Relaxed structures from a DFT study of these cases:
- bis(ethylcyclopentadienyl)ruthenium adsorbed on a full inhibitor layer of trichloro(propyl)silane (bound by Si(nPr)Cl3 + H* → SiC3H7Cl2* + HCl; 2.6 per nm²) on amorphous Si3N4 with 4.3 NH2 and 4.3 NH per nm²
- the reaction N-H* + Ru(EtCp)2 → N-Ru(EtCp)* + EtCpH (Ru(EtCp)2 = bis(ethylcyclopentadienyl)ruthenium) at a full inhibitor layer of trichloro(propyl)silane (bound by Si(nPr)Cl3 + H* → SiC3H7Cl2* + HCl; 2.6 per nm²) on amorphous Si3N4 with 4.3 NH2 and 4.3 NH per nm²
- the reaction N-[C3H7Cl2Si]* + Ru(EtCp)2 → N-Ru(EtCp)* + [C3H7Cl2Si]EtCp (Ru(EtCp)2 = bis(ethylcyclopentadienyl)ruthenium) at a full inhibitor layer of trichloro(propyl)silane (bound by Si(nPr)Cl3 + H* → SiC3H7Cl2* + HCl; 2.6 per nm²) on amorphous Si3N4 with 4.3 NH2 and 4.3 NH per nm²
- bis(ethylcyclopentadienyl)ruthenium adsorbed on a full inhibitor layer of trichloro(propyl)silane (bound by Si(nPr)Cl3 + H* → SiC3H7Cl2* + HCl; 2.6 per nm²), less one molecule per cell, on amorphous Si3N4 with 4.3 NH2 and 4.3 NH per nm²
- the reaction N-H* + Ru(EtCp)2 → N-Ru(EtCp)* + EtCpH (Ru(EtCp)2 = bis(ethylcyclopentadienyl)ruthenium) at a full inhibitor layer of trichloro(propyl)silane (bound by Si(nPr)Cl3 + H* → SiC3H7Cl2* + HCl; 2.6 per nm²), less one molecule per cell, on amorphous Si3N4 with 4.3 NH2 and 4.3 NH per nm²
- the reaction N-[C3H7Cl2Si]* + Ru(EtCp)2 → N-Ru(EtCp)* + [C3H7Cl2Si]EtCp (Ru(EtCp)2 = bis(ethylcyclopentadienyl)ruthenium) at a full inhibitor layer of trichloro(propyl)silane (bound by Si(nPr)Cl3 + H* → SiC3H7Cl2* + HCl; 2.6 per nm²), less one molecule per cell, on amorphous Si3N4 with 4.3 NH2 and 4.3 NH per nm²

They can include metastable forms and reference structures, such as a clean host or a free molecule. Learned potentials proposed many of the starting structures, and made any amorphous part.

A slab (C9Cl6H46N46Si34), relaxed in r2SCAN+rVV10 with the first 39 atoms held:
141
Lattice="10.7284 0 0 0.5929 10.8538 0 0 0 27.5" pbc="T T F"
H 2.188 4.547 6
H 5.754 2.33 6.18
H 10.494 4.261 6.169
H 3.997 7.335 6.398
H 6.981 8.052 6.417
H 3.483 2.948 6.589
H 6.258 10.457 6.727
H 5.228 4.859 6.786
Si 1.007 4.577 6.898
H 1.956 8.568 7.009
H 10.335 1.802 7.178
N 3.734 6.919 7.282
Si 5.192 1.868 7.478
N 3.711 2.662 7.536
N 8.811 6.255 7.483
H 2.967 10.382 7.474
N 5.474 0.144 7.553
H 8.732 0.884 7.605
H 11.187 8.916 7.608
N 0.959 6.191 7.706
Si 7.428 7.49 7.714
N 8.138 0.096 7.828
Si 4.791 5.75 7.882
Si 2.231 7.385 7.867
N 10.335 8.554 8.019
N 1.193 3.546 8.275
Si 10.277 6.88 8.401
N 3.258 10.443 8.433
Si 10.619 2.415 8.501
N 6.178 6.616 8.522
Si 6.697 0.455 8.707
N 6.376 2.136 8.839
Si 2.889 3.427 8.774
Si 9.291 9.658 8.783
Si 8.696 4.95 8.914
N 7.897 8.588 8.904
N 9.094 3.269 8.985
N 3.942 4.813 9.137
N 2.371 7.853 9.543
Si 2.272 0.798 9.616
N 0.553 1.149 9.557
Si 3.487 9.258 9.629
Si 7.492 3.032 9.847
N 9.786 5.973 9.792
N 7.275 4.745 9.893
N 3.086 2.268 10.001
N 4.981 8.621 10
Si 6.635 8.92 10.042
Si 6.428 6.205 10.222
N 7.104 10.534 10.338
N 9.65 10.551 10.291
Si 3.931 5.084 10.827
N 3.433 10.558 10.804
Si 10.534 0.277 10.882
Si 1.974 7.047 11.092
N 7.026 7.603 11.126
N 5.013 6.281 11.241
N 2.306 5.328 11.282
N 7.767 2.479 11.479
Si 10.01 5.749 11.453
N 0.98 9.664 11.537
Si 8.435 10.334 11.481
Si 3.656 2.456 11.627
N 4.657 3.793 11.634
Si 4.707 7.937 11.621
N 0.391 7.036 11.749
N 10.501 4.123 11.824
N 3.031 7.99 12.12
N 4.737 1.265 12.213
N 10.488 1.344 12.27
Si 9.435 2.76 12.291
Si 10.656 8.571 12.348
N 9.003 8.866 12.295
Si 4.372 10.708 12.265
Si 1.428 4.256 12.392
Si 6.441 1.735 12.545
H 5.016 4.061 12.545
N 8.698 6.038 12.533
N 2.227 2.717 12.585
Si 7.942 7.55 12.559
N 5.242 9.276 12.588
Si 2.153 9.372 12.775
N 7.324 0.312 12.86
Si 1.286 1.415 13.266
H 8.614 5.395 13.312
N 2.911 10.824 13.293
H 5.79 9.195 13.43
H 7.632 0.021 13.775
N 0.873 8.776 13.833
N 9.052 3.191 13.923
N 6.267 2.691 13.974
N 1.317 4.868 14.009
H 7.06 3.329 14.092
H 0.845 5.758 14.13
N 7.278 7.882 14.138
H 9.81 3.719 14.346
H 2.19 4.916 14.523
H 7.752 8.718 14.477
H 8.81 2.44 14.559
N 0.969 1.822 14.895
Cl 4.544 6.74 14.941
H 0.907 2.816 15.081
H 3.457 3.275 15.161
Cl 4.905 0.266 15.388
H 0.255 1.32 15.405
Si 6.517 7.114 15.449
Si 5.567 2.229 15.461
Si 0.561 8.902 15.466
Cl 7.354 5.274 15.813
Cl 9.714 10.263 15.799
H 2.555 10.185 15.934
C 4.148 3.263 16.016
H 4.525 4.284 16.132
Cl 10.491 7.137 16.214
H 2.673 8.536 16.522
C 2.01 9.412 16.49
Cl 7.031 2.159 16.931
H 1.642 4.034 16.923
H 6.243 9.091 16.851
C 6.636 8.083 17.014
H 2.908 1.864 17.071
H 7.71 8.202 17.211
C 3.405 2.816 17.275
C 2.373 3.848 17.714
H 0.593 0.004 17.856
H 2.849 4.804 17.947
C 1.7 9.893 17.91
H 4.873 7.373 18.033
H 4.117 2.639 18.088
C 5.949 7.44 18.223
H 3.696 10.667 18.256
H 6.302 6.412 18.35
H 1.004 9.205 18.402
H 1.828 3.518 18.601
C 2.963 10.025 18.751
H 3.429 9.048 18.9
H 5.878 9.267 19.39
C 6.204 8.23 19.5
H 7.27 8.243 19.738
H 2.751 10.448 19.735
H 5.674 7.798 20.351

A slab (C23Cl6H64N46RuSi34), relaxed in r2SCAN+rVV10 with the first 39 atoms held:
174
Lattice="10.7284 0 0 0.5929 10.8538 0 0 0 30" pbc="T T F"
H 2.188 4.547 6
H 5.754 2.33 6.18
H 10.494 4.261 6.169
H 3.997 7.335 6.398
H 6.981 8.052 6.418
H 3.483 2.948 6.589
H 6.258 10.457 6.727
H 5.228 4.859 6.786
Si 1.007 4.577 6.898
H 1.956 8.568 7.009
H 10.335 1.802 7.178
N 3.734 6.919 7.282
Si 5.192 1.868 7.478
N 3.711 2.662 7.536
N 8.811 6.255 7.483
H 2.967 10.382 7.474
N 5.474 0.144 7.553
H 8.732 0.884 7.606
H 11.187 8.916 7.608
N 0.959 6.191 7.706
Si 7.428 7.49 7.714
N 8.138 0.096 7.828
Si 4.791 5.75 7.882
Si 2.231 7.385 7.867
N 10.335 8.554 8.019
N 1.193 3.546 8.275
Si 10.277 6.88 8.401
N 3.258 10.443 8.433
Si 10.619 2.415 8.501
N 6.178 6.616 8.522
Si 6.697 0.455 8.707
N 6.376 2.136 8.839
Si 2.889 3.427 8.774
Si 9.291 9.658 8.783
Si 8.696 4.95 8.914
N 7.897 8.588 8.904
N 9.094 3.269 8.985
N 3.942 4.813 9.137
N 2.371 7.853 9.543
Si 2.26 0.797 9.623
N 0.54 1.154 9.583
Si 3.476 9.262 9.636
Si 7.493 3.031 9.844
N 9.791 5.972 9.783
N 7.271 4.742 9.884
N 3.089 2.262 9.993
N 4.971 8.627 9.995
Si 6.625 8.925 10.03
Si 6.424 6.201 10.216
N 7.106 10.532 10.343
N 9.656 10.524 10.311
Si 3.928 5.078 10.822
N 3.407 10.558 10.821
Si 10.527 0.284 10.924
Si 1.973 7.042 11.084
N 7.004 7.613 11.117
N 2.296 5.32 11.236
N 5.011 6.274 11.232
Si 10.02 5.737 11.437
N 7.766 2.477 11.476
Si 8.432 10.31 11.494
Si 3.644 2.432 11.626
Si 4.711 7.931 11.617
N 0.974 9.677 11.6
N 4.629 3.785 11.652
N 10.526 4.113 11.786
N 0.39 7.027 11.751
N 3.029 7.983 12.119
N 4.739 1.246 12.198
N 10.463 1.347 12.323
Si 9.444 2.78 12.283
Si 1.457 4.22 12.346
N 8.991 8.838 12.332
Si 4.36 10.699 12.279
Si 10.653 8.556 12.366
Si 6.436 1.727 12.528
N 8.659 5.994 12.456
Si 7.925 7.511 12.538
N 2.203 2.654 12.566
H 4.948 4.06 12.576
N 5.217 9.262 12.607
Si 2.154 9.35 12.827
N 7.306 0.295 12.869
H 8.578 5.344 13.23
Si 1.277 1.383 13.361
H 5.892 9.225 13.354
N 2.926 10.802 13.355
H 7.692 0.063 13.772
N 9.067 3.336 13.876
N 1.503 4.884 13.934
N 0.886 8.71 13.858
N 6.254 2.713 13.955
H 6.938 3.471 13.969
H 1.501 5.893 14.009
N 7.184 7.767 14.104
H 9.767 3.973 14.247
H 2.22 4.48 14.522
H 7.715 8.524 14.539
H 8.777 2.688 14.597
Cl 4.503 6.342 14.642
H 10.864 2.546 14.773
N 0.831 1.824 14.963
Cl 5.045 0.284 15.335
Si 6.349 6.945 15.332
Cl 9.947 6.655 15.371
Si 11.131 8.342 15.408
Si 5.947 2.125 15.524
Cl 7.26 5.157 15.839
Cl 9.675 9.703 16.026
H 2.384 0.032 16.108
H 0.779 4.912 16.115
H 2.262 7.141 16.248
Cl 7.773 1.664 16.428
H 4.812 4.115 16.363
H 6.335 8.99 16.612
C 1.711 7.996 16.667
H 2.423 8.826 16.705
H 3.998 2.641 16.847
C 4.985 3.116 16.772
Ru 1.003 2.158 16.948
C 6.202 7.94 16.891
C 0.701 4.333 17.018
C 2.221 0.382 17.121
H 9.264 3.867 17.111
H 5.17 7.854 17.255
H 0.677 10.655 17.383
C 10.255 3.761 17.524
H 8.208 7.572 17.623
H 2.825 4.226 17.723
C 0.999 0.178 17.823
C 1.805 3.906 17.837
H 4.573 10.255 17.924
H 6.678 3.622 18
H 0.516 6.8 18.009
C 7.187 7.585 18.014
C 5.677 3.212 18.143
C 1.212 7.643 18.07
C 3.332 0.259 18.155
H 4.009 1.116 18.214
H 6.984 6.572 18.372
H 5.835 2.207 18.548
H 0.647 8.483 18.484
H 2.934 6.447 18.606
C 10.599 2.954 18.666
H 4.768 5.074 18.79
H 7.325 9.587 18.831
C 1.275 3.101 18.889
H 8.925 1.671 18.972
C 2.361 7.288 19.004
H 3.038 8.138 19.123
C 4.952 4.066 19.173
C 7.09 8.573 19.168
C 1.886 10.823 19.237
C 2.619 0.035 19.457
H 3.991 3.638 19.463
C 9.607 2.289 19.563
H 6.078 8.586 19.581
H 1.835 2.631 19.684
H 8.283 4.01 19.684
H 2 7.001 19.995
H 7.78 8.315 19.973
H 1.132 10.643 19.992
H 5.558 4.164 20.077
H 10.128 1.624 20.253
C 8.803 3.324 20.356
H 4.727 10.058 20.682
C 3.94 10.819 20.755
H 3.892 0.909 20.901
H 8.057 2.838 20.988
H 9.459 3.92 20.995
H 2.535 9.587 21.848
C 3.058 10.538 21.962
H 1.712 0.465 22.089
H 3.65 10.491 22.877

A slab (C16Cl6H54N46RuSi34), relaxed in r2SCAN+rVV10 with the first 39 atoms held:
157
Lattice="10.7284 0 0 0.5929 10.8538 0 0 0 30" pbc="T T F"
H 2.188 4.547 6
H 5.754 2.33 6.18
H 10.494 4.261 6.169
H 3.997 7.335 6.398
H 6.981 8.052 6.417
H 3.483 2.948 6.589
H 6.258 10.457 6.727
H 5.228 4.859 6.786
Si 1.007 4.577 6.898
H 1.956 8.568 7.009
H 10.335 1.802 7.178
N 3.734 6.919 7.282
Si 5.192 1.868 7.478
N 3.711 2.662 7.536
N 8.811 6.255 7.483
H 2.967 10.382 7.474
N 5.474 0.144 7.553
H 8.732 0.884 7.606
H 11.187 8.916 7.608
N 0.959 6.191 7.706
Si 7.428 7.49 7.714
N 8.138 0.096 7.828
Si 4.791 5.75 7.882
Si 2.231 7.385 7.867
N 10.335 8.554 8.019
N 1.193 3.546 8.275
Si 10.277 6.88 8.401
N 3.258 10.443 8.433
Si 10.619 2.415 8.501
N 6.178 6.616 8.522
Si 6.697 0.455 8.707
N 6.376 2.136 8.839
Si 2.889 3.427 8.774
Si 9.291 9.658 8.783
Si 8.696 4.95 8.914
N 7.897 8.588 8.904
N 9.094 3.269 8.985
N 3.942 4.813 9.137
N 2.371 7.853 9.543
Si 2.273 0.796 9.612
N 0.557 1.156 9.552
Si 3.489 9.256 9.627
N 9.797 5.965 9.798
Si 7.49 3.032 9.851
N 7.275 4.747 9.891
N 3.095 2.262 9.988
N 4.984 8.618 9.985
Si 6.632 8.927 10.033
Si 6.426 6.205 10.221
N 7.1 10.537 10.34
N 9.64 10.574 10.285
Si 3.935 5.081 10.831
N 3.44 10.556 10.798
Si 10.527 0.296 10.871
Si 1.988 7.052 11.1
N 7.007 7.617 11.131
N 5.013 6.28 11.235
N 2.321 5.331 11.339
N 7.76 2.483 11.485
Si 10.025 5.755 11.465
N 0.991 9.677 11.488
Si 8.432 10.351 11.48
Si 3.665 2.446 11.609
N 4.665 3.786 11.623
Si 4.732 7.942 11.617
N 0.404 7.042 11.761
N 10.514 4.141 11.9
N 3.047 8.006 12.104
N 4.75 1.259 12.185
N 10.475 1.354 12.261
Si 9.423 2.763 12.315
Si 10.674 8.595 12.319
N 9.019 8.877 12.268
Si 4.379 10.713 12.258
Si 1.45 4.225 12.422
Si 6.427 1.743 12.548
H 5.017 4.044 12.54
N 8.688 6.04 12.512
Si 7.958 7.563 12.539
N 2.235 2.694 12.554
N 5.231 9.281 12.601
Si 2.171 9.402 12.728
N 7.285 0.296 12.88
Si 1.286 1.421 13.275
H 8.636 5.427 13.318
H 5.937 9.265 13.32
N 2.922 10.836 13.274
H 7.75 0.127 13.761
N 0.902 8.832 13.786
N 8.969 3.17 13.932
N 6.202 2.723 13.962
H 6.987 3.381 14.059
N 1.472 4.729 14.138
N 7.292 7.923 14.105
H 0.972 5.596 14.326
H 9.736 3.614 14.439
H 2.436 4.902 14.423
H 8.713 2.383 14.521
H 7.799 8.732 14.456
Cl 4.575 6.673 14.703
N 0.898 1.807 14.87
Cl 4.441 0.601 15.423
H 0.544 0.994 15.367
Si 6.467 7.174 15.381
Si 0.567 8.73 15.405
Si 5.632 2.271 15.508
Cl 10.223 6.995 15.674
Cl 7.371 5.378 15.842
H 4.889 4.509 15.905
Ru 0.941 3.401 16.036
Cl 9.902 10.178 15.965
H 2.677 7.984 16.258
H 3.688 3.36 16.413
H 2.528 9.721 16.436
C 4.763 3.587 16.469
H 6.428 9.302 16.484
Cl 7.244 1.609 16.646
C 1.988 8.775 16.582
C 6.361 8.276 16.866
H 9.603 5.123 17.208
H 5.355 8.193 17.291
C 10.422 4.464 17.433
H 9.409 2.463 17.489
H 8.415 8.118 17.529
C 10.313 3.039 17.602
H 1.46 5.83 17.632
C 1.041 4.839 17.697
H 0.567 0.444 17.784
C 5.215 3.804 17.921
H 5.293 5.958 17.9
C 0.864 2.524 17.959
C 1.761 3.647 17.989
H 6.301 3.724 17.988
C 7.414 8.065 17.962
H 2.235 0.91 18.083
C 1.619 8.577 18.056
H 2.802 3.572 18.245
H 1.025 7.667 18.172
C 1.197 1.131 18.354
H 3.732 5.337 18.413
H 7.315 7.058 18.379
H 0.968 9.388 18.39
C 4.807 5.166 18.472
H 4.826 2.998 18.555
H 3.484 7.657 18.658
H 7.409 10.112 18.664
C 2.852 8.499 18.947
H 3.453 9.409 18.861
C 7.279 9.105 19.066
H 5.108 5.278 19.516
H 6.29 9.056 19.53
H 8.026 8.953 19.847
C 0.978 0.92 19.854
H 2.583 8.367 19.996
H 10.664 1.107 20.117
H 1.824 10.758 20.161
H 1.594 1.611 20.433

A slab (C20Cl4H58N46RuSi33), relaxed in r2SCAN+rVV10 with the first 39 atoms held:
162
Lattice="10.7284 0 0 0.5929 10.8538 0 0 0 30" pbc="T T F"
H 2.188 4.547 6
H 5.754 2.33 6.18
H 10.494 4.261 6.169
H 3.997 7.335 6.398
H 6.981 8.052 6.418
H 3.483 2.948 6.589
H 6.258 10.457 6.727
H 5.228 4.859 6.786
Si 1.007 4.577 6.898
H 1.956 8.568 7.009
H 10.335 1.802 7.178
N 3.734 6.919 7.282
Si 5.192 1.868 7.478
N 3.711 2.662 7.536
N 8.811 6.255 7.483
H 2.967 10.382 7.474
N 5.474 0.144 7.553
H 8.732 0.884 7.606
H 11.187 8.916 7.608
N 0.959 6.191 7.706
Si 7.428 7.49 7.714
N 8.138 0.096 7.828
Si 4.791 5.75 7.882
Si 2.231 7.385 7.867
N 10.335 8.554 8.019
N 1.193 3.546 8.275
Si 10.277 6.88 8.401
N 3.258 10.443 8.433
Si 10.619 2.415 8.501
N 6.178 6.616 8.522
Si 6.697 0.455 8.707
N 6.376 2.136 8.839
Si 2.889 3.427 8.774
Si 9.291 9.658 8.783
Si 8.696 4.95 8.914
N 7.897 8.588 8.904
N 9.094 3.269 8.985
N 3.942 4.813 9.137
N 2.371 7.853 9.543
Si 2.267 0.795 9.618
N 0.544 1.142 9.56
Si 3.486 9.26 9.63
Si 7.494 3.032 9.837
N 9.798 5.962 9.788
N 7.272 4.742 9.889
N 3.08 2.264 10.001
N 4.979 8.623 9.999
Si 6.637 8.917 10.04
Si 6.425 6.202 10.22
N 7.098 10.533 10.34
N 9.641 10.533 10.309
Si 3.92 5.093 10.825
N 3.429 10.558 10.81
Si 10.524 0.273 10.885
Si 1.966 7.056 11.089
N 7.032 7.595 11.107
N 5.011 6.281 11.248
N 2.289 5.337 11.254
Si 10.028 5.741 11.45
N 7.775 2.466 11.462
Si 8.421 10.345 11.504
Si 3.642 2.448 11.631
N 4.627 3.794 11.631
Si 4.704 7.942 11.619
N 0.972 9.673 11.565
N 11.111 7.053 11.742
N 10.523 4.113 11.831
N 3.028 7.986 12.133
N 4.734 1.27 12.235
N 10.469 1.346 12.269
Si 9.433 2.773 12.28
N 8.968 8.871 12.35
Si 4.377 10.702 12.272
Si 1.464 4.266 12.399
Si 10.631 8.577 12.36
Si 6.441 1.761 12.533
H 5.004 4.053 12.537
N 8.705 6.023 12.5
N 2.21 2.69 12.588
Si 7.92 7.523 12.556
N 5.246 9.273 12.597
Si 2.147 9.366 12.799
N 7.37 0.379 12.89
Si 1.253 1.392 13.235
H 8.655 5.403 13.3
N 2.922 10.822 13.311
H 5.798 9.127 13.439
H 7.884 10.688 13.737
N 0.859 8.764 13.845
N 6.263 2.826 13.892
N 9.027 3.204 13.916
N 1.614 5.023 13.929
H 7.09 3.426 13.981
H 1.311 5.983 14.018
N 7.078 7.719 14.044
H 9.831 3.605 14.389
H 6.431 7.01 14.363
H 8.696 2.444 14.5
N 0.779 1.781 14.847
H 1.367 4.497 14.755
H 7.634 8.015 14.838
H 3.292 3.171 15.05
H 10.647 1.351 15.166
Si 5.55 2.482 15.397
Cl 5.082 0.469 15.546
H 1.497 1.588 15.537
Si 11.201 8.747 15.467
H 4.258 4.513 15.578
C 4.04 3.46 15.799
Cl 9.673 10.111 15.897
Cl 10.312 6.932 15.971
H 2.578 9.747 16.089
H 4.371 6.751 16.32
H 2.47 8.052 16.51
C 1.93 9.004 16.573
H 6.8 5.62 16.733
H 1.391 3.643 16.778
C 5.208 7.205 16.831
Cl 6.985 2.818 16.864
C 6.494 6.611 17.039
C 3.495 3.313 17.222
H 2.274 5.11 17.215
C 2.172 4.042 17.43
C 5.237 8.516 17.402
H 4.423 9.222 17.406
H 3.371 2.251 17.462
H 0.247 0.499 17.672
C 7.306 7.563 17.731
H 7.491 10.629 17.835
H 4.238 3.7 17.925
H 1.991 0.48 17.968
H 8.334 7.422 18.03
C 6.533 8.745 17.964
C 1.673 9.376 18.041
C 1.038 0.029 18.261
H 0.739 8.922 18.392
H 1.823 3.937 18.46
H 4.585 0.292 18.582
C 7.022 10.006 18.606
H 2.469 8.945 18.657
Ru 5.601 7.037 18.969
H 8.293 5.124 19.08
H 0.865 0.275 19.31
H 7.816 9.753 19.316
C 5.931 10.811 19.299
H 3.129 5.616 19.67
H 5.755 0.848 19.774
H 5.443 4.229 19.757
H 7.78 3.741 20.042
C 8.316 4.691 20.082
C 5.286 5.226 20.14
C 4.062 5.962 20.089
H 5.427 10.21 20.059
H 9.354 4.476 20.343
C 4.289 7.232 20.703
C 6.28 6.035 20.78
H 3.559 8.016 20.831
C 7.69 5.643 21.095
C 5.652 7.275 21.128
H 8.294 6.553 21.172
H 6.136 8.099 21.632
H 7.712 5.179 22.089

A slab (C20Cl4H58N46RuSi33), relaxed in r2SCAN+rVV10 with the first 39 atoms held:
162
Lattice="10.7284 0 0 0.5929 10.8538 0 0 0 30" pbc="T T F"
H 2.188 4.547 6
H 5.754 2.33 6.18
H 10.494 4.261 6.169
H 3.997 7.335 6.398
H 6.981 8.052 6.418
H 3.483 2.948 6.589
H 6.258 10.457 6.727
H 5.228 4.859 6.786
Si 1.007 4.577 6.898
H 1.956 8.568 7.009
H 10.335 1.802 7.178
N 3.734 6.919 7.282
Si 5.192 1.868 7.478
N 3.711 2.662 7.536
N 8.811 6.255 7.483
H 2.967 10.382 7.474
N 5.474 0.144 7.553
H 8.732 0.884 7.606
H 11.187 8.916 7.608
N 0.959 6.191 7.706
Si 7.428 7.49 7.714
N 8.138 0.096 7.828
Si 4.791 5.75 7.882
Si 2.231 7.385 7.867
N 10.335 8.554 8.019
N 1.193 3.546 8.275
Si 10.277 6.88 8.401
N 3.258 10.443 8.433
Si 10.619 2.415 8.501
N 6.178 6.616 8.522
Si 6.697 0.455 8.707
N 6.376 2.136 8.839
Si 2.889 3.427 8.774
Si 9.291 9.658 8.783
Si 8.696 4.95 8.914
N 7.897 8.588 8.904
N 9.094 3.269 8.985
N 3.942 4.813 9.137
N 2.371 7.853 9.543
Si 2.263 0.794 9.618
N 0.54 1.14 9.561
Si 3.487 9.26 9.63
Si 7.494 3.032 9.837
N 9.799 5.961 9.787
N 7.273 4.742 9.888
N 3.079 2.262 9.997
N 4.979 8.625 10.003
Si 6.638 8.916 10.041
Si 6.427 6.203 10.22
N 7.098 10.532 10.34
N 9.639 10.526 10.313
Si 3.92 5.096 10.825
N 3.424 10.556 10.811
Si 10.521 0.272 10.89
Si 1.966 7.06 11.091
N 7.039 7.594 11.105
N 5.013 6.284 11.249
N 2.291 5.342 11.26
Si 10.031 5.738 11.448
N 7.774 2.467 11.46
Si 8.417 10.34 11.508
Si 3.643 2.452 11.624
N 4.632 3.796 11.624
Si 4.703 7.943 11.621
N 0.966 9.672 11.572
N 11.109 7.054 11.743
N 10.525 4.11 11.826
N 3.028 7.99 12.135
N 4.732 1.27 12.222
N 10.47 1.346 12.274
Si 9.432 2.774 12.279
Si 4.374 10.707 12.271
Si 1.462 4.272 12.402
Si 10.631 8.574 12.373
N 8.964 8.869 12.371
Si 6.435 1.763 12.529
H 5.001 4.05 12.535
N 8.708 6.015 12.498
N 2.215 2.699 12.583
Si 7.921 7.513 12.557
N 5.25 9.277 12.596
Si 2.148 9.371 12.799
N 7.361 0.379 12.885
Si 1.258 1.408 13.234
H 8.656 5.387 13.292
N 2.918 10.829 13.31
H 5.758 9.122 13.461
H 7.9 10.705 13.744
N 6.246 2.825 13.886
N 9.017 3.207 13.912
N 1.59 5.025 13.934
N 0.875 8.759 13.854
H 7.073 3.426 13.978
H 1.34 6.001 14.027
N 7.063 7.652 14.049
H 9.829 3.592 14.387
H 6.519 6.856 14.359
H 8.682 2.446 14.493
N 0.802 1.859 14.835
H 1.328 4.505 14.759
H 7.592 8.015 14.834
H 3.365 3.388 15.09
H 10.718 1.395 15.222
Si 5.553 2.479 15.403
Cl 4.958 0.495 15.515
H 1.562 1.791 15.503
Si 11.194 8.87 15.466
Cl 9.664 10.28 15.73
H 4.426 4.578 15.792
C 4.115 3.529 15.879
Cl 10.305 7.102 16.105
H 5.099 7.571 16.09
H 2.195 10.318 16.288
H 2.652 8.646 16.512
C 1.817 9.347 16.635
H 7.396 6.257 16.692
Cl 7.056 2.67 16.817
H 1.441 3.762 16.867
C 5.321 7.057 17.016
C 3.524 3.276 17.269
H 2.43 5.147 17.338
C 6.533 6.363 17.335
H 7.474 10.283 17.292
H 3.312 2.207 17.395
C 2.255 4.085 17.522
H 8.934 4.807 17.853
H 4.275 3.528 18.024
C 4.454 6.962 18.148
C 1.374 9.428 18.101
H 3.456 7.367 18.226
H 11.174 10.005 18.167
C 7.269 9.926 18.287
H 1.13 8.422 18.457
H 1.912 3.973 18.553
H 2.041 0.232 18.696
C 6.423 5.84 18.666
Ru 6.279 8.022 18.724
H 5.246 10.775 18.696
H 9.097 8.739 18.795
C 8.85 5.142 18.889
H 9.175 6.184 18.926
H 3.356 9.504 19
C 2.417 10.062 19.013
C 6.083 10.183 19.034
C 8.126 9.115 19.088
C 5.133 6.218 19.16
H 7.115 3.951 19.332
C 7.423 5.001 19.401
H 9.538 4.541 19.485
H 2.056 10.103 20.044
H 4.74 5.97 20.136
C 7.481 8.866 20.342
C 6.208 9.529 20.298
H 7.38 5.259 20.463
H 8.725 7.333 21.105
H 5.47 9.533 21.087
C 8.078 8.123 21.496
H 6.361 6.878 21.916
H 8.738 8.808 22.047
C 7.051 7.532 22.452
H 6.46 8.314 22.932
H 7.535 6.954 23.24
